Relaxed point defects in BiLa3O6 (I213)

Each is one defect in a periodic cell, named by the atoms that it adds and removes. Nearby atoms may have rearranged, and its site needn't be the most stable one. Unless it was free, the lattice is the bulk crystal's, which may come from another functional.

O in place of one Bi atom (Bi7La24O49, charge -5), loosely relaxed in r2SCAN:
80
Lattice="0 0 -11.3342 0 11.3342 0 11.3342 0 0" pbc="T T T"
La 2.879 10.977 -11.331
La 5.637 2.842 -10.986
La 0.031 8.497 -11.033
O 4.225 1.182 -10.308
O 1 4.26 -10.165
O 10.149 1.587 -10.083
O 7.457 4.291 -10.092
O 1.761 7.088 -10.06
O 4.495 4.727 -9.966
O 4.409 9.504 -9.971
O 9.507 9.858 -9.994
O 7.049 7.436 -9.897
O 1.284 10.124 -9.762
O 10.088 6.893 -9.702
O 7.097 1.237 -9.64
La 6.04 5.672 -8.576
La 5.35 11.324 -8.576
Bi 8.484 2.834 -8.536
La 0.35 5.65 -8.475
Bi 2.864 8.459 -8.496
Bi 8.568 8.464 -8.495
La 10.983 11.309 -8.511
O 9.925 4.325 -7.493
O 4.252 6.925 -7.497
O 7.107 9.952 -7.543
O 6.938 3.856 -7.161
O 1.163 0.96 -7.108
O 1.352 7.439 -7.051
O 9.489 1.349 -6.987
O 10.092 9.676 -7.021
O 4.737 1.392 -6.884
O 7.274 6.935 -6.863
O 3.955 9.9 -6.947
O 1.658 4.227 -6.804
La 11.272 2.67 -5.983
La 5.678 8.493 -6.049
O 0.792 4.911 -5.793
La 2.886 0.356 -5.728
La 8.533 5.294 -5.734
La 8.42 10.982 -5.711
La 2.881 6.046 -5.622
La 5.7 2.785 -5.357
La 0.053 8.535 -5.384
O 10 6.803 -4.752
O 6.621 9.98 -4.557
O 3.879 4.212 -4.419
O 4.548 7.223 -4.403
O 1.681 10.051 -4.422
O 7.468 1.459 -4.337
O 1.274 1.726 -4.252
O 9.905 3.749 -4.273
O 6.953 4.52 -4.158
O 10.002 10.199 -4.136
O 4.333 1.275 -3.945
O 1.509 7.067 -3.864
La 11.074 5.583 -3.02
Bi 2.879 2.834 -2.877
Bi 2.897 8.572 -2.864
La 0.363 -0.001 -2.824
La 5.979 0.008 -2.808
Bi 8.466 2.867 -2.793
La 5.353 5.626 -2.838
Bi 9.05 8.975 -2.355
O 9.879 1.376 -1.875
O 1.425 4.345 -1.856
O 4.368 10.087 -1.615
O 1.41 9.486 -1.466
O 4.406 3.912 -1.443
O 6.84 6.583 -1.358
O 3.844 7.075 -1.374
O 10.271 7.177 -1.412
O 6.901 1.614 -1.288
O 9.748 4.322 -1.313
O 1.608 1.273 -1.199
O 7.256 9.94 -1.174
La 0.019 2.855 -0.37
La 5.662 8.4 -0.339
La 8.525 0.321 -0.029
La 2.79 5.329 -0.012
La 8.594 5.944 -0.025

O in place of one Bi atom (Bi7La24O49, charge -2, atomic moments summing to 0.9 μB), loosely relaxed in r2SCAN:
80
Lattice="0 0 -11.3342 0 11.3342 0 11.3342 0 0" pbc="T T T"
La 8.504 5.984 -11.308
La 5.624 2.812 -10.991
La 11.328 8.526 -11.041
O 4.28 1.151 -10.263
O 1.02 4.253 -10.247
O 4.616 4.86 -10.249
O 1.73 7.156 -10.087
O 10.07 1.661 -10.024
O 7.503 4.227 -10.009
O 4.289 9.493 -9.95
O 9.476 9.862 -10.002
O 1.138 10.303 -9.987
O 7.051 7.52 -9.909
O 10.049 6.902 -9.783
O 7.141 1.307 -9.548
Bi 8.525 2.81 -8.549
La 0.336 5.634 -8.518
Bi 8.503 8.41 -8.513
Bi 2.769 8.567 -8.478
La 5.352 11.288 -8.509
La 10.971 11.308 -8.492
La 5.852 5.534 -8.399
O 4.169 7.16 -7.684
O 9.896 4.33 -7.493
O 7.103 9.924 -7.493
O 9.439 1.397 -7.059
O 7.146 3.661 -7.125
O 1.125 0.96 -7.018
O 1.229 7.341 -7.023
O 7.238 6.89 -6.858
O 10.109 9.785 -6.894
O 3.954 9.918 -6.904
O 4.787 1.24 -6.745
O 4.645 4.65 -6.674
O 1.282 4.443 -6.646
La 5.627 8.448 -6.061
La 11.318 2.783 -6.02
La 2.903 5.855 -5.835
La 2.863 0.319 -5.703
La 8.47 5.249 -5.725
La 8.41 10.987 -5.718
La 5.516 2.951 -5.473
La 0.016 8.475 -5.379
O 9.792 6.852 -4.581
O 6.745 9.816 -4.454
O 1.555 10.062 -4.479
O 4.5 7.169 -4.384
O 7.512 1.425 -4.297
O 9.945 3.824 -4.262
O 1.341 1.844 -4.151
O 3.601 4.153 -4.165
O 6.977 4.403 -3.98
O 1.421 7.041 -3.784
O 9.818 9.948 -3.827
O 4.147 1.371 -3.702
Bi 8.4 2.849 -2.904
La 10.989 5.645 -2.928
Bi 2.847 8.479 -2.94
Bi 8.447 8.465 -2.884
La 0.319 11.262 -2.862
La 5.988 0.014 -2.815
Bi 2.768 2.774 -2.819
La 5.233 5.611 -2.834
O 1.409 4.212 -1.973
O 9.965 1.205 -1.707
O 4.47 10.071 -1.569
O 4.188 3.657 -1.475
O 6.843 6.712 -1.518
O 9.939 7.503 -1.524
O 1.341 9.55 -1.531
O 1.843 1.412 -1.398
O 3.8 7.073 -1.422
O 7.491 9.826 -1.391
O 6.894 1.574 -1.276
O 9.826 4.443 -1.219
La 11.302 2.84 -0.371
La 5.618 8.395 -0.315
La 8.498 0.309 -0.018
La 2.752 5.357 -0.021
La 2.915 10.988 -0.036

O in place of one Bi atom (Bi7La24O49, charge -4, atomic moments summing to 0.9 μB), loosely relaxed in r2SCAN:
80
Lattice="0 0 -11.3342 0 11.3342 0 11.3342 0 0" pbc="T T T"
La 8.501 6.005 -11.309
La 5.602 2.864 -10.983
La 11.332 8.487 -11.032
O 4.274 1.138 -10.349
O 1.036 4.257 -10.205
O 4.508 4.767 -10.051
O 1.739 7.148 -10.055
O 10.038 1.65 -10.046
O 7.48 4.251 -10.021
O 9.471 9.864 -10.032
O 7.039 7.544 -9.911
O 4.284 9.468 -9.937
O 1.153 10.191 -9.897
O 10.047 6.887 -9.75
O 7.144 1.306 -9.562
Bi 8.528 2.816 -8.563
La 0.364 5.615 -8.492
Bi 8.495 8.421 -8.522
Bi 2.774 8.559 -8.465
La 5.326 11.312 -8.542
La 10.961 11.311 -8.505
La 5.849 5.526 -8.373
O 4.198 7.171 -7.65
O 9.907 4.309 -7.514
O 7.116 9.958 -7.501
O 1.115 0.981 -7.088
O 9.428 1.395 -7.076
O 7.16 3.662 -7.136
O 1.234 7.331 -7.001
O 4.683 1.345 -6.928
O 7.271 6.91 -6.861
O 10.138 9.77 -6.897
O 3.988 9.947 -6.905
O 4.629 4.632 -6.703
O 1.261 4.444 -6.59
La 5.639 8.469 -6.072
La 11.326 2.742 -5.995
La 2.929 5.839 -5.811
La 2.864 0.342 -5.718
La 8.49 5.244 -5.719
La 8.453 10.976 -5.714
La 5.501 2.924 -5.494
La 0.041 8.469 -5.348
O 9.803 6.855 -4.57
O 1.586 10.033 -4.46
O 4.487 7.221 -4.429
O 6.811 9.773 -4.447
O 7.568 1.408 -4.306
O 1.27 1.719 -4.193
O 9.947 3.809 -4.238
O 3.685 4.185 -4.165
O 6.953 4.463 -4.1
O 4.343 1.22 -4.005
O 1.426 7.025 -3.782
O 9.826 9.931 -3.828
La 5.988 0.021 -2.865
Bi 8.406 2.834 -2.866
La 5.268 5.629 -2.864
La 11.003 5.618 -2.894
Bi 2.828 8.497 -2.934
Bi 8.451 8.453 -2.887
Bi 2.865 2.771 -2.772
La 0.313 11.318 -2.845
O 1.396 4.284 -1.863
O 9.822 1.303 -1.811
O 4.451 10.108 -1.592
O 6.877 6.766 -1.516
O 9.948 7.49 -1.508
O 1.34 9.46 -1.516
O 4.421 3.962 -1.394
O 3.835 7.113 -1.391
O 7.507 9.823 -1.391
O 6.854 1.57 -1.276
O 9.751 4.451 -1.232
O 1.431 1.163 -1.142
La 11.311 2.864 -0.366
La 5.611 8.441 -0.336
La 8.465 0.324 -0.044
La 2.795 5.353 -0.027
La 2.851 10.966 -0.03

La in place of one O atom (Bi8La25O47, charge +1), loosely relaxed in r2SCAN:
80
Lattice="0 0 -11.3342 0 11.3342 0 11.3342 0 0" pbc="T T T"
La 8.476 6.025 -11.282
La 11.275 8.498 -11.083
La 5.645 2.82 -11.04
O 4.296 1.109 -10.453
O 1.278 6.767 -10.37
O 4.629 4.816 -10.135
O 9.593 9.996 -10.063
O 10.442 1.669 -10.008
O 7.51 4.254 -9.955
O 6.905 7.41 -9.921
O 4.386 9.473 -9.932
O 7.13 1.233 -9.727
O 1.321 9.956 -9.661
O 9.888 7.009 -9.594
La 5.354 0.033 -8.592
La 0.559 2.681 -8.516
Bi 8.344 2.888 -8.465
La 6.02 5.754 -8.468
Bi 2.988 8.507 -8.516
Bi 8.361 8.504 -8.47
Bi 3.269 4.061 -8.404
La 0.259 6.01 -8.386
La 10.93 10.924 -8.373
O 10.019 4.239 -7.601
O 4.391 7.106 -7.359
O 7.023 10.068 -7.403
O 1.286 1.031 -7.316
O 7.008 3.963 -7.074
O 3.762 9.899 -7.077
O 7.383 7.08 -6.885
O 1.223 7.394 -6.919
O 9.949 9.472 -6.897
O 9.815 1.232 -6.816
O 4.95 1.125 -6.656
O 1.308 4.157 -6.705
La 5.631 8.575 -5.997
La 2.881 0.359 -5.71
La 8.538 5.365 -5.685
La 2.841 5.997 -5.688
La 8.419 11.018 -5.635
La 11.15 2.696 -5.536
La 5.665 2.849 -5.402
La 11.327 8.499 -5.219
O 1.674 10.026 -4.465
O 3.875 4.243 -4.425
O 9.721 6.962 -4.443
O 4.469 7.246 -4.407
O 7.493 1.535 -4.319
O 1.267 1.567 -4.258
O 6.784 9.821 -4.329
O 6.995 4.551 -4.157
O 9.98 4.025 -4.133
O 1.455 6.977 -3.858
O 4.297 1.372 -3.836
O 9.846 10.005 -3.84
Bi 2.966 2.869 -2.893
La 5.36 5.687 -2.906
Bi 2.886 8.542 -2.898
Bi 8.416 8.507 -2.852
La 5.981 0.051 -2.772
Bi 8.331 2.92 -2.785
La 10.974 5.772 -2.753
La 0.374 11.234 -2.84
O 9.901 1.422 -1.938
O 1.313 4.456 -1.595
O 6.945 6.843 -1.584
O 4.374 10.09 -1.642
O 4.426 3.91 -1.535
O 1.344 9.45 -1.486
O 3.916 7.126 -1.384
O 9.897 7.52 -1.445
O 6.973 1.68 -1.337
O 7.484 9.934 -1.309
O 1.558 1.21 -1.232
O 9.703 4.44 -1.166
La 11.278 2.785 -0.679
La 5.683 8.496 -0.364
La 2.843 5.492 -0.156
La 8.549 0.357 -0.009
La 2.836 10.95 -0.011

La in place of one O atom (Bi8La25O47, charge +3), loosely relaxed in r2SCAN:
80
Lattice="0 0 -11.3342 0 11.3342 0 11.3342 0 0" pbc="T T T"
La 8.468 6.064 -11.316
La 2.843 11.038 -11.246
La 5.738 2.855 -11.121
La 0.002 8.434 -11.071
O 1.124 6.449 -10.285
O 9.795 10.034 -10.168
O 10.486 1.616 -10.091
O 4.145 1.555 -10.003
O 7.442 4.247 -10.016
O 4.387 4.699 -9.988
O 6.803 7.332 -9.955
O 4.453 9.683 -9.927
O 7.163 1.273 -9.695
O 9.735 7.128 -9.491
O 1.447 9.825 -9.533
La 0.291 2.87 -8.562
Bi 3.439 3.244 -8.585
La 5.433 0.01 -8.509
Bi 8.29 2.883 -8.527
La 5.982 5.695 -8.496
Bi 3.035 8.484 -8.511
Bi 8.306 8.54 -8.529
La 11.006 10.944 -8.404
La 0.124 6.186 -8.215
O 1.33 1.284 -7.449
O 9.994 4.369 -7.429
O 4.373 6.848 -7.254
O 6.978 10.186 -7.169
O 6.984 3.87 -7.124
O 1.432 4.449 -6.998
O 7.441 7.11 -7.009
O 1.401 7.609 -6.964
O 9.937 9.415 -7.01
O 3.832 9.816 -7.045
O 4.589 1.362 -6.896
O 9.913 1.279 -6.804
La 5.675 8.51 -5.96
La 2.825 0.332 -5.746
La 8.501 5.35 -5.698
La 2.84 5.997 -5.655
La 11.236 2.785 -5.579
La 8.506 11.003 -5.592
La 5.62 2.811 -5.402
La 11.332 8.524 -5.233
O 9.829 6.877 -4.555
O 3.847 4.201 -4.418
O 1.647 10.037 -4.426
O 7.46 1.502 -4.341
O 1.299 1.635 -4.252
O 4.45 7.295 -4.337
O 6.859 9.706 -4.273
O 6.94 4.509 -4.168
O 9.937 3.934 -4.147
O 4.313 1.25 -3.997
O 1.461 7.051 -3.799
O 9.9 9.982 -3.841
Bi 2.977 2.79 -2.882
La 5.354 5.688 -2.891
Bi 2.866 8.549 -2.879
La 5.974 0.005 -2.811
Bi 8.315 2.896 -2.838
La 10.954 5.765 -2.79
Bi 8.403 8.514 -2.825
La 0.396 11.229 -2.816
O 9.889 1.392 -1.944
O 1.381 4.36 -1.806
O 6.949 6.871 -1.612
O 4.462 3.942 -1.489
O 4.386 10.254 -1.478
O 9.954 7.486 -1.406
O 1.379 9.521 -1.37
O 6.935 1.591 -1.337
O 3.868 7.14 -1.325
O 7.515 9.888 -1.311
O 1.621 1.231 -1.235
O 9.717 4.463 -1.167
La 11.28 2.791 -0.74
La 5.641 8.523 -0.342
La 2.821 5.409 -0.209
La 8.604 0.319 -0.052

La in place of one O atom (Bi8La25O47, charge +5), loosely relaxed in r2SCAN:
80
Lattice="0 0 -11.3342 0 11.3342 0 11.3342 0 0" pbc="T T T"
La 2.838 10.917 -11.326
La 5.67 2.817 -11.131
La 0.01 8.368 -11.082
O 1.091 6.272 -10.274
O 9.851 10.023 -10.194
O 3.968 1.415 -10.085
O 10.469 1.612 -10.117
O 7.335 4.248 -10.066
O 6.797 7.3 -9.999
O 4.542 9.714 -9.959
O 7.062 1.292 -9.675
O 4.263 4.383 -9.692
O 1.49 9.729 -9.572
O 9.735 7.132 -9.48
Bi 3.13 2.748 -8.627
Bi 8.087 2.928 -8.561
La 5.913 5.754 -8.529
Bi 3.066 8.467 -8.463
Bi 8.332 8.539 -8.549
La 11.113 10.862 -8.46
La 5.408 11.302 -8.522
La 11.224 2.766 -8.383
La 0.133 6.176 -8.191
O 1.471 1.268 -7.526
O 9.899 4.454 -7.42
O 4.405 1.878 -7.217
O 6.833 3.924 -7.163
O 4.374 6.873 -7.196
O 9.943 9.419 -7.06
O 3.867 9.893 -7.058
O 6.94 10.313 -7.125
O 7.421 7.142 -7.027
O 1.449 7.666 -7.003
O 1.347 4.458 -6.86
O 10.106 1.365 -6.847
La 5.714 8.546 -5.937
La 2.822 0.326 -5.711
La 8.491 5.39 -5.687
La 2.839 6.017 -5.606
La 8.561 11.073 -5.628
La 0.084 2.942 -5.436
La 5.655 2.852 -5.317
La 0 8.527 -5.227
O 9.805 6.902 -4.505
O 1.635 10.084 -4.458
O 7.507 1.524 -4.36
O 3.829 4.176 -4.344
O 4.456 7.338 -4.305
O 6.966 9.7 -4.283
O 4.432 1.142 -4.224
O 6.928 4.508 -4.165
O 1.437 1.723 -4.142
O 9.956 3.979 -4.126
O 1.456 7.033 -3.855
O 9.939 10.026 -3.9
La 5.376 5.719 -2.865
Bi 2.895 8.543 -2.875
La 6.024 11.332 -2.854
Bi 3.009 2.776 -2.785
Bi 8.354 2.895 -2.81
La 10.992 5.777 -2.778
Bi 8.45 8.545 -2.842
La 0.392 11.228 -2.798
O 9.906 1.401 -1.919
O 1.53 4.274 -1.849
O 6.998 6.908 -1.653
O 4.375 10.182 -1.612
O 4.514 4.08 -1.37
O 9.984 7.435 -1.392
O 1.344 9.497 -1.388
O 6.926 1.604 -1.342
O 3.857 7.145 -1.274
O 7.543 9.93 -1.313
O 1.62 1.214 -1.2
O 9.755 4.442 -1.169
La 11.31 2.78 -0.709
La 5.703 8.549 -0.375
La 2.887 5.405 -0.162
La 8.615 0.327 -0.049
La 8.472 6.044 -0.004

La in place of one O atom (Bi8La25O47, charge -1), loosely relaxed in r2SCAN:
80
Lattice="0 0 -11.3342 0 11.3342 0 11.3342 0 0" pbc="T T T"
La 8.502 0.238 -11.313
La 8.548 5.99 -11.292
La 2.787 10.997 -11.305
La 2.884 5.317 -11.202
La 0.013 8.418 -10.998
O 4.369 1.344 -10.517
O 1.006 4.469 -10.321
O 10.146 1.39 -10.095
O 7.317 4.319 -9.952
O 7.061 7.638 -9.954
O 4.307 9.358 -9.973
O 9.566 9.825 -10.005
O 1.892 7.137 -9.853
O 6.988 1.111 -9.757
O 4.61 4.55 -9.785
O 1.217 9.965 -9.791
O 10.047 6.892 -9.698
Bi 9.073 3.224 -8.813
La 5.407 10.908 -8.748
Bi 2.786 1.761 -8.609
La 5.872 6.155 -8.576
La 11.08 0.004 -8.479
La 5.905 2.9 -8.54
Bi 8.672 8.509 -8.456
La 0.316 5.592 -8.446
Bi 2.615 8.56 -8.415
O 7.207 10.01 -7.497
O 4.159 7.165 -7.415
O 9.846 4.575 -7.149
O 1.258 1.11 -6.964
O 1.203 7.42 -6.993
O 10.158 9.696 -6.971
O 9.795 1.355 -6.9
O 7.246 7.008 -6.866
O 6.211 4.275 -6.843
O 4.415 10.251 -6.705
O 1.372 4.531 -6.589
La 0.008 2.844 -5.885
La 5.72 8.551 -5.914
La 8.563 11.085 -5.752
La 2.792 6.01 -5.667
La 2.831 0.211 -5.583
La 8.325 5.314 -5.622
La 11.282 8.466 -5.285
La 5.589 2.934 -4.98
O 7.395 1.415 -4.465
O 9.624 6.934 -4.449
O 1.589 9.983 -4.418
O 3.805 4.283 -4.273
O 4.405 7.414 -4.304
O 7.031 9.648 -4.338
O 9.97 3.917 -4.212
O 4.377 1.156 -4.086
O 1.271 1.739 -4.117
O 1.38 6.963 -3.888
O 6.898 4.419 -3.838
O 9.893 9.993 -3.848
La 10.979 5.624 -2.852
Bi 8.52 8.475 -2.877
La 6.047 11.244 -2.919
Bi 8.596 2.803 -2.808
La 5.21 5.771 -2.811
Bi 2.784 8.512 -2.811
La 0.298 11.323 -2.779
Bi 2.694 2.791 -2.737
O 1.372 4.284 -1.861
O 9.918 1.288 -1.77
O 4.336 10.09 -1.678
O 6.959 1.513 -1.483
O 6.926 6.798 -1.542
O 4.36 4.105 -1.401
O 10.038 7.346 -1.42
O 1.262 9.579 -1.409
O 9.597 4.287 -1.271
O 3.808 7.104 -1.28
O 7.432 9.857 -1.345
O 1.592 1.303 -1.18
La 5.665 8.478 -0.436
La 5.733 2.855 -0.163
La 11.311 2.857 -0.22

La in place of one O atom (Bi8La25O47, charge -3), loosely relaxed in r2SCAN:
80
Lattice="0 0 -11.3342 0 11.3342 0 11.3342 0 0" pbc="T T T"
La 8.405 5.86 -11.31
La 5.715 2.842 -11.16
La 11.28 8.454 -11.092
O 4.316 1.126 -10.457
O 1.178 6.681 -10.389
O 4.417 4.6 -10.088
O 6.835 7.266 -10.081
O 9.762 9.979 -10.13
O 10.811 1.393 -10.019
O 7.238 4.279 -10.033
O 4.486 9.545 -9.984
O 7.157 1.134 -9.861
O 1.495 9.835 -9.626
O 9.774 7.031 -9.473
La 5.364 0.108 -8.577
Bi 3.069 8.45 -8.574
Bi 8.327 8.518 -8.576
La 5.937 5.663 -8.548
Bi 2.914 3.909 -8.418
La 11.138 10.844 -8.432
La 11.141 2.779 -8.326
La 0.228 6.094 -8.284
Bi 7.934 2.483 -8.181
O 4.422 7.047 -7.262
O 6.927 10.132 -7.3
O 1.039 1.108 -7.238
O 10.025 4.62 -7.184
O 9.922 9.318 -7.088
O 3.744 9.872 -7.145
O 6.91 4.284 -6.982
O 7.413 7.208 -7.031
O 1.342 7.58 -7.019
O 9.692 1.405 -6.921
O 4.554 1.267 -6.814
O 1.298 4.219 -6.453
La 5.65 8.576 -6.011
La 2.744 0.407 -5.804
La 8.501 5.511 -5.672
La 2.881 5.955 -5.7
La 8.427 11.047 -5.693
La 5.703 2.784 -5.519
La 11.098 2.881 -5.329
La 11.327 8.535 -5.251
O 7.133 1.211 -4.575
O 4.057 4.318 -4.497
O 1.805 9.924 -4.48
O 4.498 7.278 -4.355
O 1.194 1.554 -4.265
O 9.599 7.224 -4.292
O 7.034 4.435 -4.165
O 6.962 9.572 -4.24
O 10.111 4.431 -4.115
O 10.084 10.23 -4.14
O 4.24 1.345 -3.873
O 1.428 6.966 -3.932
Bi 2.964 2.867 -2.97
La 6.035 0.067 -2.853
La 5.435 5.606 -2.908
Bi 2.933 8.491 -2.918
Bi 8.489 8.569 -2.789
La 0.473 11.194 -2.849
La 11.065 5.83 -2.648
Bi 8.175 3.338 -2.461
O 7.09 7.069 -1.877
O 4.329 10.062 -1.726
O 4.363 3.867 -1.575
O 1.38 4.446 -1.633
O 10.293 1.02 -1.55
O 1.359 9.397 -1.456
O 1.943 1.317 -1.411
O 7.024 1.626 -1.435
O 4.008 7.053 -1.346
O 9.93 7.375 -1.283
O 7.369 10.034 -1.187
O 9.913 4.315 -0.967
La 0.179 2.657 -0.599
La 5.725 8.529 -0.422
La 2.837 5.459 -0.145
La 8.667 0.322 -0.045
La 2.928 10.966 -0.023

La in place of one O atom (Bi8La25O47, charge +2, atomic moments summing to 0.4 μB), loosely relaxed in r2SCAN:
80
Lattice="0 0 -11.3342 0 11.3342 0 11.3342 0 0" pbc="T T T"
La 8.479 6.028 -11.306
La 2.841 11.01 -11.308
La 5.674 2.837 -11.064
La 11.326 8.499 -11.059
O 4.265 1.225 -10.321
O 1.478 6.863 -10.182
O 10.448 1.619 -10.072
O 9.62 9.983 -10.085
O 7.438 4.273 -9.989
O 4.388 4.62 -9.862
O 6.867 7.373 -9.931
O 4.4 9.53 -9.909
O 7.148 1.27 -9.668
O 1.335 9.997 -9.653
O 9.88 7.039 -9.603
La 5.353 0.023 -8.585
La 0.482 2.752 -8.592
Bi 8.366 2.89 -8.529
La 5.985 5.7 -8.477
Bi 8.343 8.512 -8.506
Bi 2.97 8.564 -8.486
La 0.226 6.064 -8.374
La 10.933 10.965 -8.393
Bi 3.473 3.482 -8.037
O 10.099 4.281 -7.489
O 4.297 7.004 -7.398
O 7.017 10.118 -7.352
O 1.27 1.109 -7.31
O 7.042 3.871 -7.112
O 4.508 1.6 -7.044
O 1.536 4.288 -6.951
O 3.891 9.94 -7.009
O 7.376 7.052 -6.941
O 1.263 7.418 -6.901
O 9.954 9.461 -6.946
O 9.796 1.277 -6.829
La 5.661 8.531 -6.006
La 2.826 0.345 -5.706
La 8.529 5.342 -5.701
La 2.856 6.019 -5.66
La 11.189 2.727 -5.619
La 8.466 10.991 -5.621
La 5.659 2.874 -5.364
La 11.318 8.496 -5.226
O 9.723 6.932 -4.463
O 1.632 10.043 -4.458
O 7.456 1.495 -4.357
O 3.835 4.219 -4.355
O 4.473 7.261 -4.4
O 6.81 9.771 -4.343
O 1.301 1.67 -4.232
O 9.977 3.97 -4.181
O 6.948 4.545 -4.188
O 4.341 1.295 -4.007
O 1.451 7.002 -3.846
O 9.862 9.992 -3.838
Bi 2.978 2.818 -2.852
La 5.348 5.695 -2.878
Bi 2.868 8.537 -2.857
La 5.987 0.016 -2.803
Bi 8.345 2.868 -2.81
La 10.968 5.753 -2.795
Bi 8.431 8.498 -2.828
La 0.371 11.249 -2.836
O 9.863 1.378 -1.945
O 1.392 4.396 -1.747
O 6.946 6.856 -1.583
O 4.368 10.129 -1.599
O 1.348 9.485 -1.455
O 4.451 3.981 -1.447
O 9.944 7.499 -1.429
O 6.953 1.649 -1.346
O 3.876 7.105 -1.337
O 7.486 9.921 -1.306
O 1.564 1.212 -1.234
O 9.679 4.432 -1.226
La 11.286 2.811 -0.72
La 5.662 8.5 -0.358
La 2.834 5.397 -0.113
La 8.568 0.349 -0.021

La in place of one O atom (Bi8La25O47, charge +4, atomic moments summing to 0.6 μB), loosely relaxed in r2SCAN:
80
Lattice="0 0 -11.3342 0 11.3342 0 11.3342 0 0" pbc="T T T"
La 8.484 6.051 -11.328
La 2.842 10.972 -11.285
La 5.667 2.84 -11.126
La 0.011 8.403 -11.08
O 1.159 6.437 -10.252
O 9.825 10.034 -10.156
O 10.443 1.601 -10.114
O 7.368 4.246 -10.052
O 4.014 1.484 -10.005
O 6.809 7.322 -9.987
O 4.489 9.681 -9.962
O 4.3 4.519 -9.851
O 7.073 1.288 -9.696
O 1.48 9.782 -9.55
O 9.748 7.134 -9.493
La 11.291 2.809 -8.451
Bi 3.231 2.902 -8.526
Bi 8.108 2.914 -8.542
La 5.907 5.746 -8.54
Bi 3.048 8.469 -8.49
Bi 8.329 8.547 -8.547
La 5.417 11.295 -8.521
La 11.092 10.902 -8.437
La 0.142 6.183 -8.209
O 1.505 1.383 -7.523
O 9.865 4.436 -7.468
O 6.811 3.91 -7.172
O 4.365 6.855 -7.214
O 4.504 1.573 -7.064
O 9.953 9.422 -7.051
O 3.871 9.852 -7.052
O 6.976 10.258 -7.143
O 7.418 7.128 -7.025
O 1.43 7.655 -6.998
O 10.116 1.319 -6.838
O 1.295 4.496 -6.839
La 5.702 8.527 -5.945
La 2.847 0.327 -5.733
La 8.477 5.377 -5.7
La 2.835 6.01 -5.619
La 8.561 11.049 -5.626
La 0.053 2.899 -5.474
La 5.636 2.812 -5.336
La 0.006 8.523 -5.234
O 9.804 6.89 -4.531
O 1.636 10.062 -4.453
O 7.51 1.512 -4.355
O 3.828 4.173 -4.391
O 4.454 7.327 -4.312
O 6.942 9.698 -4.285
O 1.403 1.687 -4.183
O 6.935 4.495 -4.166
O 4.393 1.166 -4.123
O 9.94 3.96 -4.139
O 9.925 10.002 -3.885
O 1.459 7.042 -3.833
La 5.369 5.702 -2.878
Bi 2.887 8.543 -2.868
Bi 2.996 2.775 -2.819
Bi 8.347 2.89 -2.818
La 10.979 5.761 -2.787
Bi 8.435 8.527 -2.843
La 0.396 11.228 -2.817
La 6.015 11.325 -2.831
O 9.904 1.39 -1.916
O 1.475 4.291 -1.868
O 6.983 6.88 -1.636
O 4.38 10.208 -1.559
O 4.491 4.031 -1.432
O 9.984 7.448 -1.398
O 1.364 9.521 -1.375
O 6.919 1.602 -1.343
O 3.862 7.137 -1.3
O 7.539 9.908 -1.31
O 1.634 1.211 -1.232
O 9.774 4.455 -1.147
La 11.328 2.775 -0.709
La 5.676 8.534 -0.369
La 2.853 5.395 -0.17
La 8.597 0.335 -0.04

La in place of one O atom (Bi8La25O47, charge -2, atomic moments summing to 0.4 μB), loosely relaxed in r2SCAN:
80
Lattice="0 0 -11.3342 0 11.3342 0 11.3342 0 0" pbc="T T T"
La 8.507 0.232 -11.311
La 8.559 5.989 -11.283
La 2.796 11.008 -11.298
La 2.881 5.332 -11.224
La 0.02 8.425 -11
O 4.346 1.396 -10.532
O 0.998 4.487 -10.337
O 10.143 1.383 -10.089
O 7.075 7.615 -9.952
O 9.568 9.819 -9.999
O 7.302 4.336 -9.937
O 1.888 7.14 -9.872
O 4.329 9.394 -9.95
O 6.993 1.118 -9.801
O 4.564 4.582 -9.788
O 1.213 9.972 -9.8
O 10.066 6.89 -9.703
Bi 9.033 3.218 -8.82
Bi 2.709 1.767 -8.654
La 5.396 10.972 -8.689
La 5.876 6.108 -8.575
La 5.839 2.819 -8.505
La 11.073 11.329 -8.472
La 0.322 5.587 -8.45
Bi 8.658 8.493 -8.448
Bi 2.64 8.553 -8.411
O 7.174 9.967 -7.517
O 4.141 7.123 -7.42
O 9.852 4.557 -7.166
O 1.196 7.422 -6.987
O 10.12 9.702 -6.955
O 1.249 1.078 -6.95
O 9.801 1.342 -6.879
O 6.193 4.311 -6.875
O 7.265 7.019 -6.862
O 4.286 10.115 -6.76
O 1.36 4.531 -6.575
La 0.006 2.829 -5.889
La 5.706 8.532 -5.93
La 8.497 11.126 -5.786
La 2.789 6 -5.66
La 2.868 0.228 -5.6
La 8.335 5.316 -5.641
La 11.282 8.488 -5.288
La 5.641 2.886 -5.002
O 9.644 6.931 -4.461
O 6.995 9.673 -4.357
O 1.589 10.012 -4.432
O 7.487 1.44 -4.343
O 3.804 4.253 -4.288
O 4.409 7.392 -4.315
O 9.974 3.898 -4.202
O 4.405 1.14 -4.064
O 1.301 1.753 -4.123
O 6.928 4.457 -3.882
O 1.388 6.984 -3.873
O 9.879 9.989 -3.835
Bi 8.514 8.467 -2.897
La 6.059 11.244 -2.882
La 0.305 0.002 -2.791
Bi 8.581 2.818 -2.779
La 10.984 5.621 -2.85
La 5.229 5.762 -2.828
Bi 2.801 8.528 -2.818
Bi 2.732 2.795 -2.746
O 1.392 4.281 -1.878
O 9.919 1.302 -1.777
O 4.352 10.09 -1.652
O 6.917 6.779 -1.521
O 6.962 1.512 -1.448
O 4.382 4.126 -1.408
O 10.025 7.377 -1.44
O 1.274 9.577 -1.423
O 3.813 7.122 -1.296
O 7.443 9.835 -1.344
O 1.582 1.287 -1.186
O 9.668 4.331 -1.236
La 5.67 8.474 -0.407
La 11.324 2.851 -0.208
La 5.759 2.896 -0.132
